Relaxed structures from a DFT study of an O vacancy in a stack of orthorhombic Hf0.5Zr0.5O2 between W(001) electrodes with 6.0 more O per nm²

They can include metastable forms and reference structures, such as a clean host or a free molecule. Learned potentials proposed many of the starting structures, and made any amorphous part.

A periodic cell (Hf30O135W78Zr30), relaxed in HSE06:
273
Lattice="11.3919 0 0 0.3881 11.6729 0 0.3466 0.543 26.3883" pbc="T T T"
W 9.295 4.996 0.024
W 8.504 9.498 0.04
W 9.959 0.466 0.144
W 2.976 1.572 0.114
W 0.449 3.26 0.092
W 2.294 5.968 0.082
W 6.713 6.918 0.053
W 4.08 8.786 0.05
W 7.046 4.626 1.539
W 6.293 9.193 1.54
W 7.743 0.137 1.585
W 0.744 0.996 1.583
W 5.191 2.036 1.556
W 9.574 2.752 1.601
W 2.625 3.792 1.581
W 11.418 5.483 1.602
W 4.47 6.516 1.556
W 8.906 7.262 1.571
W 1.916 8.251 1.573
W 10.695 9.932 1.581
W 3.744 11.001 1.573
W 6.682 6.894 3.147
W 9.948 0.57 3.217
W 2.991 1.521 3.196
W 7.39 2.39 3.176
W 0.404 3.267 3.206
W 4.836 4.217 3.152
W 9.223 5.056 3.172
W 2.253 5.997 3.181
W 11.074 7.757 3.17
W 4.112 8.716 3.166
W 8.518 9.571 3.166
W 1.528 10.48 3.173
W 5.94 11.406 3.158
W 4.461 6.445 4.627
W 0.778 1.053 4.715
W 5.204 1.956 4.717
W 9.587 2.825 4.724
W 2.619 3.743 4.658
W 7.022 4.625 4.694
W 11.419 5.527 4.712
W 8.86 7.329 4.679
W 1.89 8.239 4.672
W 6.307 9.135 4.666
W 10.716 10.03 4.697
W 3.75 10.947 4.664
W 7.752 0.14 4.751
W 9.917 0.663 6.349
W 3.012 1.461 6.322
W 7.368 2.38 6.338
W 0.418 3.327 6.35
W 4.812 4.205 6.304
W 9.192 5.065 6.287
W 2.248 6.001 6.272
W 6.636 6.864 6.263
W 11.04 7.785 6.26
W 4.088 8.685 6.291
W 8.565 9.595 6.307
W 1.571 10.481 6.284
W 5.94 11.326 6.311
W 2.643 3.759 7.648
W 4.425 6.473 7.623
W 3.723 10.842 7.728
W 0.752 1.023 7.783
W 8.72 7.247 7.817
W 1.66 8.055 7.818
W 6.388 9.176 7.762
W 10.809 10.137 7.772
W 5.413 1.83 7.914
W 9.618 2.998 7.907
W 7.065 4.674 7.885
W 11.306 5.788 7.933
W 8.161 11.527 8.149
O 6.171 0.739 9.335
O 8.353 3.851 9.343
O 9.868 6.381 9.268
O 11.792 11.436 9.338
O 1.645 1.781 9.488
O 2.748 4.247 9.494
O 4.254 6.718 9.535
O 10.605 9.086 9.468
O 5.553 9.287 9.512
O 7.82 7.776 9.612
O 8.831 0.967 9.655
O 3.339 10.595 9.68
O 10.609 2.993 9.821
O 6.319 5.211 9.76
O 1.766 8.183 9.821
O 0.616 5.557 9.914
O 4.837 2.849 10.031
O 8.212 10.44 9.999
Zr 8.131 5.853 10.441
Zr 3.688 8.516 10.384
Zr 1.018 3.663 10.507
Zr 4.428 4.878 10.536
Zr 11.314 7.411 10.531
Zr 10.148 10.801 10.532
Zr 2.075 11.841 10.675
Zr 8.881 2.476 10.898
Zr 7.029 9.098 10.959
Zr 5.259 1.261 11.086
O 7.079 1.87 11.92
O 2.85 4.097 11.927
O 9.788 6.45 11.877
O 3.679 6.614 11.897
O 5.175 8.715 11.926
O 10.6 9.008 11.943
O 6.208 11.093 11.944
O 0.64 11.159 11.947
O 3.387 0.523 11.986
O 1.17 1.934 11.96
O 8.238 4.305 11.953
O 7.281 7.202 12.146
O 2.804 9.596 12.198
O 9.273 0.283 12.347
O 0.467 4.623 12.445
O 5.542 4.927 12.414
O 1.069 7.338 12.427
O 10.043 2.664 12.597
O 8.12 9.651 12.655
O 4.858 2.256 12.977
Hf 2.858 2.454 13.076
Hf 2.121 5.762 13.123
Hf 5.357 6.917 13.123
Hf 0.93 9.307 13.141
Hf 4.552 10.364 13.099
Hf 9.972 4.677 13.183
Hf 9.16 7.983 13.207
Hf 7.838 11.645 13.209
Hf 11.1 1.032 13.273
Hf 6.616 3.462 13.305
O 5.147 8.715 14.4
O 1.557 1.595 14.476
O 7.352 1.702 14.477
O 2.784 3.93 14.536
O 8.188 4.182 14.499
O 9.674 6.313 14.473
O 3.677 6.476 14.451
O 10.589 8.775 14.488
O 0.607 10.942 14.478
O 6.023 11.296 14.487
O 3.405 10.588 14.77
O 6.128 6.009 14.874
O 7.887 8.067 14.941
O 1.685 8.412 14.904
O 10.035 1.085 15.049
O 10.683 3.695 14.978
O 1.035 5.76 14.962
O 8.503 10.799 14.995
O 5.513 3.399 15.13
Zr 3.518 8.4 15.731
Zr 6.849 9.634 15.723
Zr 5.77 1.419 15.843
Zr 8.971 2.663 15.754
Zr 4.409 4.987 15.791
Zr 7.968 6.076 15.763
Zr 11.367 7.281 15.773
Zr 10.354 10.712 15.806
Zr 1.098 3.783 15.855
Zr 2.264 11.779 15.9
O 7.388 1.907 17.012
O 8.282 4.411 17.035
O 9.8 6.585 17.026
O 3.816 6.791 17.03
O 5.3 8.971 16.983
O 10.729 9.053 17.03
O 6.296 11.403 17.038
O 1.376 2.054 17.065
O 2.904 4.279 17.121
O 0.747 11.25 17.06
O 3.333 0.433 17.275
O 2.812 9.615 17.293
O 8.081 9.682 17.432
O 4.943 2.415 17.493
O 10.099 2.718 17.51
O 0.449 4.793 17.517
O 5.625 5.059 17.478
O 7.335 7.097 17.485
O 1.185 7.369 17.475
O 9.783 11.765 17.529
Hf 6.65 3.487 18.289
Hf 9.935 4.722 18.322
Hf 5.471 7.034 18.34
Hf 9.064 8.11 18.297
Hf 0.984 9.373 18.289
Hf 4.634 10.48 18.274
Hf 7.931 11.674 18.326
Hf 11.12 1.153 18.359
Hf 3.045 2.394 18.362
Hf 2.153 5.806 18.409
O 5.056 8.69 19.528
O 11.997 11.001 19.53
O 1.307 1.721 19.635
O 7.218 1.692 19.558
O 8.194 4.134 19.575
O 3.716 6.404 19.634
O 9.601 6.364 19.591
O 10.605 8.804 19.565
O 6.152 11.103 19.556
O 2.65 3.969 19.702
O 3.781 1.313 19.947
O 5.414 3.482 19.913
O 1.712 8.358 19.902
O 3.337 10.471 19.882
O 9.924 1.166 20.012
O 10.686 3.737 19.976
O 6.16 6.055 20.008
O 7.846 8.151 19.981
O 8.596 10.724 19.997
O 0.951 5.805 20.081
Zr 5.601 1.428 20.822
Zr 10.41 10.805 20.846
Zr 8.952 2.698 20.898
Zr 7.945 6.167 20.91
Zr 11.345 7.374 20.877
Zr 3.462 8.486 20.889
Zr 2.495 11.952 20.928
Zr 4.465 4.909 20.955
Zr 6.926 9.677 20.953
Zr 0.993 3.805 21.066
O 0.835 11.313 22.047
O 8.319 4.503 22.14
O 5.308 9.065 22.131
O 10.774 9.209 22.136
O 6.328 11.514 22.092
O 7.42 2.033 22.205
O 9.822 6.715 22.166
O 3.82 6.871 22.248
O 1.488 2.129 22.324
O 4.983 2.717 22.306
O 2.915 4.387 22.347
O 10.41 2.978 22.391
O 1.344 7.669 22.395
O 2.873 9.741 22.422
O 3.391 0.526 22.533
O 5.819 5.224 22.468
O 7.374 7.385 22.524
O 8.232 9.893 22.523
O 9.846 12.085 22.463
O 0.493 5.115 22.619
Hf 11.15 1.219 23.263
Hf 3.318 2.47 23.437
Hf 6.667 3.58 23.429
Hf 9.952 4.877 23.401
Hf 2.177 6.117 23.368
Hf 5.555 7.15 23.393
Hf 1.013 9.623 23.393
Hf 7.949 11.856 23.438
Hf 9.171 8.277 23.485
Hf 4.645 10.539 23.471
O 10.852 8.818 24.599
O 6.287 11.086 24.586
O 0.947 11.375 24.555
O 5.051 3.805 24.657
O 8.29 3.937 24.688
O 9.358 6.422 24.653
O 5.022 8.672 24.655
O 3.645 5.977 24.846
O 4.124 1.298 24.933
O 6.969 1.73 24.852
O 10.215 1.836 24.876
O 9.121 11.053 24.863
O 2.077 3.002 25.019
O 6.322 6.232 25.022
O 1.486 7.306 24.992
O 3.216 10.297 25.015
O 11.028 4.575 25.098
O 7.96 8.65 25.079
W 5.17 4.879 26.274
W 6.251 12.083 26.298
W 7.748 2.958 26.381
W 11.607 8.269 26.381
W 1.868 10.892 26.376

A periodic cell (Hf30O135W78Zr30, net moment 1 μB), relaxed in HSE06:
273
Lattice="11.3919 0 0 0.3881 11.6729 0 0.3466 0.543 26.3883" pbc="T T T"
W 9.305 4.985 0.02
W 8.518 9.485 0.034
W 2.996 1.572 0.113
W 0.457 3.249 0.089
W 2.305 5.963 0.08
W 6.724 6.913 0.056
W 4.101 8.782 0.051
W 9.978 0.456 0.153
W 7.06 4.616 1.544
W 6.31 9.186 1.548
W 7.759 0.125 1.59
W 0.761 0.99 1.588
W 5.207 2.025 1.567
W 9.585 2.747 1.603
W 2.643 3.791 1.585
W 11.432 5.471 1.603
W 4.479 6.513 1.567
W 8.922 7.25 1.578
W 1.927 8.248 1.565
W 10.709 9.918 1.581
W 3.762 11.002 1.579
W 9.963 0.561 3.22
W 3.008 1.516 3.204
W 7.407 2.382 3.18
W 0.42 3.258 3.21
W 4.85 4.209 3.161
W 9.239 5.046 3.177
W 2.265 5.989 3.185
W 6.696 6.886 3.153
W 11.089 7.749 3.174
W 4.125 8.71 3.17
W 8.534 9.561 3.17
W 1.544 10.473 3.177
W 5.957 11.398 3.165
W 4.476 6.438 4.634
W 0.794 1.044 4.722
W 5.221 1.948 4.728
W 9.604 2.818 4.73
W 2.634 3.736 4.665
W 7.038 4.616 4.7
W 11.434 5.519 4.715
W 8.875 7.32 4.686
W 1.905 8.232 4.673
W 6.322 9.128 4.675
W 10.731 10.021 4.699
W 3.766 10.94 4.671
W 7.768 0.133 4.757
W 9.933 0.653 6.348
W 3.029 1.455 6.332
W 7.387 2.376 6.345
W 4.826 4.202 6.31
W 9.213 5.059 6.292
W 2.261 5.992 6.28
W 6.648 6.855 6.265
W 11.059 7.779 6.266
W 4.099 8.675 6.296
W 8.58 9.589 6.309
W 1.588 10.476 6.293
W 5.959 11.316 6.317
W 0.436 3.32 6.356
W 4.433 6.466 7.633
W 2.658 3.75 7.659
W 3.758 10.835 7.735
W 0.751 1.01 7.799
W 8.736 7.245 7.817
W 1.683 8.049 7.821
W 6.403 9.154 7.776
W 10.817 10.128 7.773
W 5.419 1.842 7.927
W 9.647 2.986 7.919
W 7.091 4.671 7.888
W 11.316 5.785 7.943
W 8.166 11.526 8.146
O 6.19 0.737 9.33
O 8.383 3.865 9.341
O 9.878 6.395 9.277
O 11.806 11.446 9.338
O 1.666 1.763 9.496
O 2.756 4.239 9.507
O 4.259 6.708 9.544
O 10.623 9.091 9.468
O 5.545 9.278 9.513
O 8.849 0.991 9.623
O 7.81 7.8 9.587
O 3.349 10.612 9.677
O 10.64 2.988 9.823
O 6.335 5.21 9.755
O 1.779 8.188 9.821
O 4.871 2.841 9.946
O 0.623 5.551 9.923
O 8.228 10.453 9.993
Zr 8.136 5.876 10.446
Zr 3.696 8.512 10.405
Zr 1.046 3.656 10.543
Zr 4.441 4.869 10.548
Zr 11.329 7.415 10.545
Zr 10.164 10.816 10.53
Zr 2.102 11.845 10.716
Zr 8.897 2.484 10.896
Zr 7.032 9.124 10.962
Zr 5.273 1.283 11.084
O 7.103 1.885 11.894
O 8.251 4.323 11.943
O 9.794 6.47 11.878
O 3.681 6.641 11.897
O 5.179 8.747 11.938
O 10.609 9.023 11.937
O 6.221 11.114 11.927
O 0.629 11.176 11.937
O 3.411 0.528 12.02
O 1.216 1.932 11.984
O 2.882 4.086 11.951
O 7.29 7.234 12.131
O 2.8 9.63 12.202
O 9.267 0.314 12.313
O 5.568 4.977 12.401
O 1.078 7.354 12.432
O 0.477 4.633 12.451
O 10.057 2.693 12.59
O 8.133 9.672 12.645
O 4.893 2.345 12.877
Hf 2.135 5.761 13.128
Hf 5.359 6.946 13.131
Hf 0.933 9.325 13.147
Hf 4.557 10.398 13.12
Hf 2.889 2.436 13.172
Hf 9.978 4.696 13.195
Hf 9.163 8.007 13.207
Hf 7.85 11.665 13.207
Hf 11.096 1.061 13.273
Hf 6.629 3.487 13.28
O 3.676 6.503 14.449
O 5.15 8.733 14.407
O 1.386 1.729 14.498
O 7.311 1.718 14.454
O 2.772 3.992 14.532
O 8.181 4.208 14.491
O 9.673 6.344 14.47
O 10.593 8.811 14.481
O 0.634 10.988 14.459
O 6.039 11.28 14.453
O 3.407 10.574 14.821
O 6.121 6.051 14.889
O 7.889 8.089 14.939
O 1.674 8.434 14.921
O 9.992 1.106 15.03
O 10.641 3.741 15.004
O 1.02 5.785 14.958
O 8.513 10.809 14.997
O 5.524 3.45 15.105
Zr 3.515 8.414 15.737
Zr 6.838 9.655 15.715
Zr 5.648 1.432 15.756
Zr 8.922 2.673 15.759
Zr 1.08 3.793 15.831
Zr 4.398 5 15.79
Zr 7.966 6.095 15.758
Zr 11.357 7.303 15.77
Zr 10.382 10.744 15.789
Zr 2.321 11.902 15.861
O 7.349 1.92 16.998
O 8.26 4.426 17.029
O 9.787 6.606 17.019
O 3.799 6.79 17.03
O 5.308 8.954 16.985
O 10.719 9.082 17.023
O 0.786 11.283 17.024
O 6.231 11.422 17
O 1.362 2.098 17.073
O 2.889 4.293 17.11
O 2.843 9.534 17.375
O 8.04 9.706 17.45
O 3.197 0.398 17.478
O 4.914 2.409 17.502
O 10.068 2.726 17.521
O 0.435 4.799 17.521
O 5.601 5.065 17.498
O 7.335 7.1 17.499
O 1.15 7.378 17.493
O 9.785 11.768 17.532
Hf 11.118 1.165 18.329
Hf 6.633 3.48 18.276
Hf 9.923 4.736 18.308
Hf 5.463 7.047 18.327
Hf 9.051 8.136 18.29
Hf 0.988 9.39 18.276
Hf 4.614 10.467 18.281
Hf 7.895 11.707 18.278
Hf 3.042 2.404 18.351
Hf 2.141 5.814 18.389
O 7.23 1.715 19.548
O 5.103 8.71 19.541
O 0.653 11.038 19.515
O 6.131 11.164 19.536
O 1.264 1.804 19.643
O 8.169 4.175 19.566
O 9.614 6.391 19.578
O 3.694 6.462 19.628
O 10.589 8.855 19.551
O 2.67 4.009 19.689
O 1.678 8.399 19.938
O 9.941 1.164 20.02
O 3.734 1.383 20.024
O 5.426 3.487 19.95
O 10.647 3.771 19.995
O 6.133 6.088 20.029
O 7.863 8.156 20.004
O 3.382 10.465 19.971
O 8.564 10.759 19.987
O 0.954 5.809 20.086
Zr 5.598 1.432 20.813
Zr 11.315 7.375 20.847
Zr 10.4 10.799 20.798
Zr 8.928 2.701 20.865
Zr 4.435 4.938 20.93
Zr 7.945 6.157 20.894
Zr 3.468 8.469 20.879
Zr 6.885 9.692 20.903
Zr 2.446 11.984 20.877
Zr 1 3.79 21.015
O 0.833 11.26 22.03
O 8.285 4.482 22.136
O 5.31 9.01 22.124
O 10.715 9.189 22.12
O 6.264 11.489 22.086
O 7.419 1.983 22.188
O 9.817 6.672 22.157
O 3.78 6.834 22.239
O 1.435 2.102 22.302
O 2.914 4.337 22.334
O 4.986 2.623 22.385
O 10.333 2.92 22.409
O 1.251 7.603 22.422
O 5.766 5.182 22.48
O 2.868 9.596 22.514
O 8.159 9.85 22.524
O 9.83 11.999 22.469
O 0.488 5.028 22.627
O 7.37 7.307 22.558
O 3.674 12.13 22.567
Hf 11.115 1.168 23.242
Hf 3.257 2.403 23.402
Hf 6.667 3.551 23.401
Hf 9.943 4.831 23.389
Hf 2.147 6.073 23.363
Hf 5.529 7.111 23.393
Hf 0.971 9.577 23.354
Hf 4.623 10.492 23.444
Hf 7.917 11.806 23.414
Hf 9.141 8.242 23.464
O 10.832 8.787 24.609
O 6.252 11.069 24.591
O 0.95 11.323 24.551
O 5.167 3.82 24.729
O 8.293 3.89 24.685
O 9.349 6.387 24.653
O 5.007 8.649 24.657
O 3.64 5.961 24.836
O 4.129 1.328 24.933
O 6.983 1.683 24.868
O 10.244 1.805 24.884
O 9.09 11.028 24.856
O 2.084 2.998 25.017
O 6.324 6.242 25.04
O 1.473 7.27 25.005
O 11.028 4.559 25.102
O 7.963 8.633 25.086
O 3.257 10.322 25.054
W 5.197 4.883 26.302
W 6.27 12.074 26.293
W 7.765 2.921 26.373
W 11.59 8.238 26.384
W 1.89 10.899 26.378
